Relaxed point defects in SiHf3N2 (P63/mmc)

Each is one defect in a periodic cell, named by the atoms that it adds and removes. Nearby atoms may have rearranged, and its site needn't be the most stable one. Unless it was free, the lattice is the bulk crystal's, which may come from another functional.

One N vacancy (Hf54N35Si18), relaxed in r2SCAN:
107
Lattice="-9.5247 0 0 4.7623 -8.2486 0 0 0 18.7775" pbc="T T T"
Hf -4.763 -8.242 0.006
Hf -6.349 -5.495 0.006
Hf -3.178 -5.495 0.005
Hf -0.001 -5.497 0.004
Hf -7.935 -2.743 0.005
Hf -1.592 -2.743 0.004
N -3.169 -7.331 1.287
N -0.001 -7.327 1.29
N 3.166 -7.331 1.287
N -4.763 -4.569 1.287
N -1.587 -4.577 1.289
N 1.584 -4.577 1.289
N -6.351 -1.828 1.291
N -3.176 -1.828 1.291
N -0.002 -1.83 1.289
Hf -4.764 -6.411 2.62
Hf -1.592 -6.411 2.641
Hf 1.589 -6.411 2.641
Hf -6.35 -3.664 2.641
Hf -3.178 -3.664 2.64
Hf -0.001 -3.661 2.637
Hf -7.94 -0.909 2.641
Hf -4.764 -0.911 2.63
Hf -1.587 -0.909 2.641
Si -4.764 -8.214 4.704
Si -1.581 -8.248 4.705
Si -6.327 -5.509 4.704
Si -3.201 -5.508 4.704
Si -0.001 -5.479 4.699
Si -1.577 -2.753 4.699
Si 1.572 -2.753 4.699
Si -4.763 -2.735 4.705
Si -3.185 0 4.705
Hf -4.764 -6.411 6.796
Hf -1.602 -6.413 6.758
Hf 1.599 -6.413 6.758
Hf -6.343 -3.672 6.758
Hf -3.185 -3.672 6.758
Hf -0.002 -3.661 6.759
Hf -7.944 -0.899 6.757
Hf -4.764 -0.912 6.766
Hf -1.584 -0.899 6.757
N -3.155 -7.34 8.084
N -0.002 -7.327 8.107
N 3.152 -7.34 8.084
N -4.764 -4.553 8.084
N -1.59 -4.579 8.102
N 1.587 -4.578 8.102
N -6.352 -1.829 8.107
N -3.176 -1.829 8.106
N -0.001 -1.827 8.102
Hf -1.604 -8.236 9.403
Hf 1.601 -8.236 9.403
Hf -3.172 -5.492 9.381
Hf -0.002 -5.498 9.399
Hf 3.168 -5.491 9.38
Hf -4.764 -2.762 9.403
Hf -7.935 -2.743 9.399
Hf -1.593 -2.743 9.399
Hf -0.002 0 9.38
N -1.562 -6.418 10.682
N 1.558 -6.418 10.681
N -0.001 -3.661 10.676
N -6.359 -3.634 10.681
N -3.169 -3.635 10.681
N -7.919 -0.931 10.681
N -4.764 -0.912 10.672
N -1.609 -0.932 10.681
Hf -3.157 -7.339 12.002
Hf -0.001 -7.323 12.026
Hf 3.154 -7.338 12
Hf -4.764 -4.555 12.002
Hf -1.604 -4.586 12.019
Hf 1.6 -4.586 12.019
Hf -6.355 -1.831 12.025
Hf -3.173 -1.831 12.025
Hf -0.001 -1.811 12.018
Si -4.768 -8.172 14.084
Si -1.608 -8.231 14.068
Si 1.61 -8.234 14.067
Si -6.287 -5.531 14.084
Si -3.237 -5.533 14.084
Si -0.003 -5.456 14.078
Si -4.766 -2.767 14.068
Si -1.554 -2.762 14.078
Si 1.552 -2.766 14.078
Hf -0.001 -7.326 16.132
Hf -1.594 -4.581 16.147
Hf 1.591 -4.581 16.147
Hf -6.353 -1.829 16.132
Hf -3.175 -1.829 16.132
Hf -0.001 -1.822 16.148
Hf -3.176 -7.328 16.162
Hf 3.173 -7.328 16.163
Hf -4.763 -4.577 16.161
N -4.764 -6.411 17.497
N -1.582 -6.408 17.494
N 1.579 -6.408 17.495
N -6.357 -3.657 17.494
N -3.171 -3.657 17.495
N -0.001 -3.661 17.496
N -7.938 -0.918 17.495
N -4.764 -0.912 17.486
N -1.589 -0.919 17.495
Hf -1.59 -8.243 18.772
Hf 1.588 -8.243 18.772
Hf -4.764 -2.746 18.772
